Relaxed structures from a DFT study of CHOH adsorbed on Si-terminated PtSi(011) (axes b < a < c)

They can include metastable forms and reference structures, such as a clean host or a free molecule. Learned potentials proposed many of the starting structures, and made any amorphous part.

A slab (CH2OPt48Si48), relaxed in rev-vdW-DF2 with the first 48 atoms held:
100
Lattice="13.2958 0 0 -5.9615 11.8844 0 0 0 25" pbc="T T F"
Si 6.135 1.099 6
Si 12.101 1.52 6
Si 1.321 4.07 6
Si 7.286 4.491 6
Si -3.494 7.041 6
Si 2.472 7.462 6
Si 4.988 10.012 6
Si -2.342 10.433 6
Pt 3.877 0.831 6.859
Pt 8.06 2.352 6.859
Pt -0.938 3.802 6.859
Pt 3.245 5.323 6.859
Pt 7.544 6.773 6.859
Pt -1.569 8.294 6.859
Pt 2.729 9.744 6.859
Pt 6.912 11.265 6.859
Pt 10.164 0.376 7.21
Pt 1.167 1.826 7.21
Pt 5.35 3.347 7.21
Pt 9.648 4.797 7.21
Pt 0.535 6.318 7.21
Pt 4.834 7.768 7.21
Pt -4.279 9.289 7.21
Pt 0.019 10.739 7.21
Si 7.906 0.108 8.069
Si 10.422 2.658 8.069
Si 3.091 3.079 8.069
Si 5.607 5.629 8.069
Si -1.723 6.051 8.069
Si 0.793 8.601 8.069
Si 6.758 9.022 8.069
Si -4.021 11.572 8.069
Si 4.608 0.151 9.099
Si 7.124 2.701 9.099
Si -0.206 3.122 9.099
Si 2.31 5.672 9.099
Si 8.275 6.093 9.099
Si -2.505 8.643 9.099
Si 3.461 9.065 9.099
Si 5.977 11.615 9.099
Pt 0.567 0.984 9.958
Pt 4.866 2.433 9.958
Pt 9.049 3.955 9.958
Pt 0.051 5.405 9.958
Pt 4.234 6.926 9.958
Pt 8.533 8.376 9.958
Pt -0.58 9.897 9.958
Pt 3.719 11.347 9.958
Pt 6.952 0.471 10.258
Pt 11.168 1.963 10.253
Pt 2.143 3.442 10.258
Pt 6.364 4.94 10.261
Pt -2.683 6.416 10.269
Pt 1.547 7.911 10.275
Pt 5.807 9.387 10.267
Pt -3.266 10.881 10.265
Si 2.852 1.298 11.12
Si 8.936 1.639 11.123
Si -1.968 4.263 11.109
Si 4.132 4.61 11.127
Si 6.512 7.242 11.117
Si -0.696 7.599 11.107
Si 1.698 10.217 11.125
Si 7.801 10.55 11.119
Si -0.417 1.207 12.291
Si 5.545 1.654 12.297
Si 8.057 4.196 12.296
Si 0.729 4.598 12.27
Si 3.237 7.161 12.284
Si 9.209 7.588 12.276
Si -1.564 10.16 12.285
Si 4.393 10.547 12.288
Pt 10.547 0.966 13.032
Pt 1.565 2.42 13.028
Pt 5.725 3.966 13.041
Pt 5.22 8.361 13.045
Pt -3.891 9.889 13.047
Pt 0.418 11.354 13.045
Pt 10.034 5.407 13.079
Pt 0.898 6.905 13.054
Pt 3.59 0.429 13.203
Pt 7.849 1.906 13.212
Pt -1.227 3.368 13.187
Pt 3.02 4.879 13.227
Pt 7.259 6.377 13.195
Pt -1.781 7.895 13.211
Pt 2.437 9.326 13.195
Pt 6.7 10.801 13.2
Si -1.027 5.727 14.044
Si 9.799 3.147 14.139
Si 1.309 0.164 14.157
Si 3.824 2.725 14.173
Si 4.972 6.119 14.161
Si 7.498 8.659 14.174
Si 0.163 9.11 14.162
Si 2.683 11.626 14.17
H 1.304 5.206 15.494
C -0.572 4.859 15.597
O 0.647 4.798 16.119
H -1.319 4.382 16.242

A slab (CH2OPt48Si48), relaxed in rev-vdW-DF2 with the first 48 atoms held:
100
Lattice="13.2958 0 0 -5.9615 11.8844 0 0 0 25" pbc="T T F"
Si 6.135 1.099 6
Si 12.101 1.52 6
Si 1.321 4.07 6
Si 7.286 4.491 6
Si -3.494 7.041 6
Si 2.472 7.462 6
Si 4.988 10.012 6
Si -2.342 10.433 6
Pt 3.877 0.831 6.859
Pt 8.06 2.352 6.859
Pt -0.938 3.802 6.859
Pt 3.245 5.323 6.859
Pt 7.544 6.773 6.859
Pt -1.569 8.294 6.859
Pt 2.729 9.744 6.859
Pt 6.912 11.265 6.859
Pt 10.164 0.376 7.21
Pt 1.167 1.826 7.21
Pt 5.35 3.347 7.21
Pt 9.648 4.797 7.21
Pt 0.535 6.318 7.21
Pt 4.834 7.768 7.21
Pt -4.279 9.289 7.21
Pt 0.019 10.739 7.21
Si 7.906 0.108 8.069
Si 10.422 2.658 8.069
Si 3.091 3.079 8.069
Si 5.607 5.629 8.069
Si -1.723 6.051 8.069
Si 0.793 8.601 8.069
Si 6.758 9.022 8.069
Si -4.021 11.572 8.069
Si 4.608 0.151 9.099
Si 7.124 2.701 9.099
Si -0.206 3.122 9.099
Si 2.31 5.672 9.099
Si 8.275 6.093 9.099
Si -2.505 8.643 9.099
Si 3.461 9.065 9.099
Si 5.977 11.615 9.099
Pt 0.567 0.984 9.958
Pt 4.866 2.433 9.958
Pt 9.049 3.955 9.958
Pt 0.051 5.405 9.958
Pt 4.234 6.926 9.958
Pt 8.533 8.376 9.958
Pt -0.58 9.897 9.958
Pt 3.719 11.347 9.958
Pt 6.952 0.471 10.258
Pt 11.168 1.963 10.252
Pt 2.143 3.442 10.258
Pt 6.364 4.94 10.261
Pt -2.683 6.416 10.269
Pt 1.547 7.911 10.275
Pt 5.807 9.387 10.267
Pt -3.266 10.881 10.265
Si 2.852 1.298 11.12
Si 8.936 1.639 11.123
Si -1.968 4.263 11.107
Si 4.132 4.61 11.127
Si 6.512 7.242 11.117
Si -0.696 7.599 11.106
Si 1.698 10.217 11.125
Si 7.801 10.55 11.119
Si -0.416 1.208 12.291
Si 5.545 1.654 12.297
Si 8.057 4.195 12.297
Si 0.73 4.598 12.272
Si 3.239 7.161 12.284
Si 9.209 7.587 12.276
Si -1.564 10.16 12.286
Si 4.394 10.548 12.288
Pt 10.549 0.967 13.032
Pt 1.565 2.421 13.03
Pt 5.726 3.966 13.041
Pt 5.221 8.362 13.045
Pt -3.891 9.889 13.046
Pt 0.418 11.354 13.045
Pt 10.033 5.406 13.079
Pt 0.9 6.906 13.052
Pt 3.59 0.429 13.203
Pt 7.849 1.906 13.213
Pt -1.228 3.37 13.185
Pt 3.022 4.88 13.226
Pt 7.259 6.377 13.195
Pt -1.781 7.894 13.21
Pt 2.438 9.327 13.195
Pt 6.7 10.802 13.2
Si -1.026 5.725 14.044
Si 9.8 3.147 14.14
Si 1.309 0.164 14.157
Si 3.824 2.725 14.174
Si 4.973 6.119 14.162
Si 7.499 8.659 14.173
Si 0.163 9.109 14.16
Si 2.684 11.627 14.17
H 1.302 5.322 15.515
C -0.559 4.919 15.625
O 0.66 4.903 16.147
H -1.292 4.428 16.276

A slab (CH2OPt48Si48), relaxed in rev-vdW-DF2 with the first 48 atoms held:
100
Lattice="13.2958 0 0 -5.9615 11.8844 0 0 0 25" pbc="T T F"
Si 6.135 1.099 6
Si 12.101 1.52 6
Si 1.321 4.07 6
Si 7.286 4.491 6
Si -3.494 7.041 6
Si 2.472 7.462 6
Si 4.988 10.012 6
Si -2.342 10.433 6
Pt 3.877 0.831 6.859
Pt 8.06 2.352 6.859
Pt -0.938 3.802 6.859
Pt 3.245 5.323 6.859
Pt 7.544 6.773 6.859
Pt -1.569 8.294 6.859
Pt 2.729 9.744 6.859
Pt 6.912 11.265 6.859
Pt 10.164 0.376 7.21
Pt 1.167 1.826 7.21
Pt 5.35 3.347 7.21
Pt 9.648 4.797 7.21
Pt 0.535 6.318 7.21
Pt 4.834 7.768 7.21
Pt -4.279 9.289 7.21
Pt 0.019 10.739 7.21
Si 7.906 0.108 8.069
Si 10.422 2.658 8.069
Si 3.091 3.079 8.069
Si 5.607 5.629 8.069
Si -1.723 6.051 8.069
Si 0.793 8.601 8.069
Si 6.758 9.022 8.069
Si -4.021 11.572 8.069
Si 4.608 0.151 9.099
Si 7.124 2.701 9.099
Si -0.206 3.122 9.099
Si 2.31 5.672 9.099
Si 8.275 6.093 9.099
Si -2.505 8.643 9.099
Si 3.461 9.065 9.099
Si 5.977 11.615 9.099
Pt 0.567 0.984 9.958
Pt 4.866 2.433 9.958
Pt 9.049 3.955 9.958
Pt 0.051 5.405 9.958
Pt 4.234 6.926 9.958
Pt 8.533 8.376 9.958
Pt -0.58 9.897 9.958
Pt 3.719 11.347 9.958
Pt 6.956 0.473 10.268
Pt 11.177 1.97 10.261
Pt 2.14 3.44 10.258
Pt 6.363 4.94 10.26
Pt -2.678 6.409 10.265
Pt 1.554 7.913 10.266
Pt 5.796 9.386 10.272
Pt -3.274 10.876 10.305
Si 2.85 1.302 11.136
Si 8.946 1.643 11.117
Si -1.967 4.273 11.118
Si 4.13 4.613 11.117
Si 6.506 7.239 11.098
Si -0.676 7.578 11.104
Si 1.7 10.213 11.124
Si 7.777 10.578 11.111
Si -0.431 1.247 12.289
Si 5.545 1.654 12.297
Si 8.068 4.205 12.286
Si 0.725 4.619 12.291
Si 3.247 7.157 12.289
Si 9.229 7.597 12.258
Si -1.551 10.147 12.285
Si 4.394 10.56 12.274
Pt 10.539 0.987 13.038
Pt 1.557 2.436 13.042
Pt 5.748 3.967 13.03
Pt 0.934 6.924 13.044
Pt 0.421 11.349 13.048
Pt 10.015 5.425 13.089
Pt 5.195 8.359 13.088
Pt -3.845 9.897 13.072
Pt 3.604 0.438 13.217
Pt 7.848 1.911 13.201
Pt -1.248 3.412 13.199
Pt 3.033 4.865 13.199
Pt 7.253 6.399 13.2
Pt -1.754 7.833 13.181
Pt 2.455 9.348 13.205
Pt 6.689 10.839 13.205
Si 1.304 0.173 14.133
Si 7.443 8.695 14.058
Si 3.835 2.732 14.186
Si 9.778 3.147 14.175
Si -0.973 5.688 14.172
Si 4.965 6.09 14.167
Si 0.173 9.082 14.158
Si 2.689 11.64 14.164
H 9.387 7.055 15.353
C 8.697 8.847 15.403
O -3.854 7.869 15.918
H -4.541 9.756 16.014

A slab (CH2OPt48Si48), relaxed in rev-vdW-DF2 with the first 48 atoms held:
100
Lattice="13.2958 0 0 -5.9615 11.8844 0 0 0 25" pbc="T T F"
Si 6.135 1.099 6
Si 12.101 1.52 6
Si 1.321 4.07 6
Si 7.286 4.491 6
Si -3.494 7.041 6
Si 2.472 7.462 6
Si 4.988 10.012 6
Si -2.342 10.433 6
Pt 3.877 0.831 6.859
Pt 8.06 2.352 6.859
Pt -0.938 3.802 6.859
Pt 3.245 5.323 6.859
Pt 7.544 6.773 6.859
Pt -1.569 8.294 6.859
Pt 2.729 9.744 6.859
Pt 6.912 11.265 6.859
Pt 10.164 0.376 7.21
Pt 1.167 1.826 7.21
Pt 5.35 3.347 7.21
Pt 9.648 4.797 7.21
Pt 0.535 6.318 7.21
Pt 4.834 7.768 7.21
Pt -4.279 9.289 7.21
Pt 0.019 10.739 7.21
Si 7.906 0.108 8.069
Si 10.422 2.658 8.069
Si 3.091 3.079 8.069
Si 5.607 5.629 8.069
Si -1.723 6.051 8.069
Si 0.793 8.601 8.069
Si 6.758 9.022 8.069
Si -4.021 11.572 8.069
Si 4.608 0.151 9.099
Si 7.124 2.701 9.099
Si -0.206 3.122 9.099
Si 2.31 5.672 9.099
Si 8.275 6.093 9.099
Si -2.505 8.643 9.099
Si 3.461 9.065 9.099
Si 5.977 11.615 9.099
Pt 0.567 0.984 9.958
Pt 4.866 2.433 9.958
Pt 9.049 3.955 9.958
Pt 0.051 5.405 9.958
Pt 4.234 6.926 9.958
Pt 8.533 8.376 9.958
Pt -0.58 9.897 9.958
Pt 3.719 11.347 9.958
Pt 6.942 0.471 10.274
Pt 11.168 1.954 10.326
Pt 2.142 3.444 10.27
Pt 6.362 4.943 10.261
Pt -2.675 6.409 10.256
Pt 1.546 7.912 10.259
Pt 5.805 9.382 10.256
Pt -3.259 10.886 10.266
Si 2.845 1.301 11.126
Si 8.919 1.667 11.106
Si -1.967 4.272 11.14
Si 4.129 4.617 11.118
Si 6.512 7.246 11.12
Si -0.687 7.585 11.117
Si 1.691 10.21 11.103
Si 7.806 10.55 11.102
Si -0.411 1.244 12.284
Si 5.54 1.652 12.273
Si 8.044 4.224 12.28
Si 0.721 4.628 12.299
Si 3.246 7.181 12.286
Si 9.203 7.599 12.292
Si -1.567 10.137 12.291
Si 4.41 10.567 12.253
Pt 1.563 2.44 13.05
Pt 5.722 3.964 13.036
Pt 10.033 5.416 13.04
Pt 0.929 6.95 13.03
Pt -3.882 9.902 13.047
Pt 10.61 0.968 13.121
Pt 5.207 8.389 13.054
Pt 0.376 11.34 13.107
Pt 3.602 0.442 13.208
Pt 7.84 1.928 13.198
Pt -1.222 3.418 13.229
Pt 3.027 4.888 13.2
Pt 7.237 6.387 13.203
Pt -1.785 7.844 13.201
Pt 2.438 9.386 13.206
Pt 6.728 10.809 13.179
Si 9.77 3.171 14.142
Si 2.608 11.672 14.091
Si 1.316 0.178 14.164
Si 3.835 2.735 14.16
Si -0.984 5.714 14.191
Si 4.961 6.126 14.171
Si 7.499 8.669 14.169
Si 0.145 9.065 14.175
C 10.02 0.056 15.219
H 4.754 11.104 15.37
O 9.979 0.963 16.242
H 10.844 0.994 16.692

A slab (CH2OPt48Si48), relaxed in rev-vdW-DF2 with the first 48 atoms held:
100
Lattice="13.2958 0 0 -5.9615 11.8844 0 0 0 25" pbc="T T F"
Si 6.135 1.099 6
Si 12.101 1.52 6
Si 1.321 4.07 6
Si 7.286 4.491 6
Si -3.494 7.041 6
Si 2.472 7.462 6
Si 4.988 10.012 6
Si -2.342 10.433 6
Pt 3.877 0.831 6.859
Pt 8.06 2.352 6.859
Pt -0.938 3.802 6.859
Pt 3.245 5.323 6.859
Pt 7.544 6.773 6.859
Pt -1.569 8.294 6.859
Pt 2.729 9.744 6.859
Pt 6.912 11.265 6.859
Pt 10.164 0.376 7.21
Pt 1.167 1.826 7.21
Pt 5.35 3.347 7.21
Pt 9.648 4.797 7.21
Pt 0.535 6.318 7.21
Pt 4.834 7.768 7.21
Pt -4.279 9.289 7.21
Pt 0.019 10.739 7.21
Si 7.906 0.108 8.069
Si 10.422 2.658 8.069
Si 3.091 3.079 8.069
Si 5.607 5.629 8.069
Si -1.723 6.051 8.069
Si 0.793 8.601 8.069
Si 6.758 9.022 8.069
Si -4.021 11.572 8.069
Si 4.608 0.151 9.099
Si 7.124 2.701 9.099
Si -0.206 3.122 9.099
Si 2.31 5.672 9.099
Si 8.275 6.093 9.099
Si -2.505 8.643 9.099
Si 3.461 9.065 9.099
Si 5.977 11.615 9.099
Pt 0.567 0.984 9.958
Pt 4.866 2.433 9.958
Pt 9.049 3.955 9.958
Pt 0.051 5.405 9.958
Pt 4.234 6.926 9.958
Pt 8.533 8.376 9.958
Pt -0.58 9.897 9.958
Pt 3.719 11.347 9.958
Pt 6.957 0.471 10.258
Pt 11.178 1.969 10.261
Pt 2.131 3.445 10.269
Pt 6.362 4.94 10.275
Pt -2.675 6.416 10.267
Pt 1.548 7.91 10.265
Pt 5.804 9.385 10.258
Pt -3.275 10.876 10.252
Si 2.847 1.292 11.107
Si 8.946 1.639 11.127
Si -1.97 4.271 11.117
Si 4.118 4.628 11.107
Si 6.512 7.246 11.125
Si -0.681 7.579 11.119
Si 1.705 10.211 11.12
Si 7.789 10.552 11.123
Si -0.425 1.224 12.297
Si 5.544 1.627 12.272
Si 8.052 4.19 12.284
Si 0.727 4.617 12.276
Si 3.25 7.189 12.285
Si 9.208 7.577 12.288
Si -1.564 10.121 12.291
Si 4.398 10.567 12.297
Pt 10.54 0.995 13.041
Pt 10.035 5.391 13.045
Pt 0.923 6.918 13.047
Pt 5.233 8.383 13.045
Pt -3.895 9.88 13.032
Pt 0.418 11.334 13.029
Pt 1.551 2.435 13.079
Pt 5.714 3.934 13.053
Pt 3.586 0.399 13.185
Pt 7.835 1.909 13.226
Pt -1.223 3.406 13.195
Pt 3.033 4.923 13.211
Pt 7.252 6.355 13.195
Pt -1.782 7.831 13.2
Pt 2.443 9.343 13.203
Pt 6.702 10.819 13.213
Si 3.787 2.755 14.044
Si 1.318 0.176 14.139
Si 9.787 3.148 14.162
Si -0.983 5.688 14.174
Si 4.977 6.138 14.16
Si 7.498 8.656 14.171
Si 0.162 9.078 14.157
Si 2.677 11.639 14.173
H 6.116 2.316 15.506
C 4.25 1.93 15.617
O 5.47 1.9 16.137
H 3.514 1.442 16.266
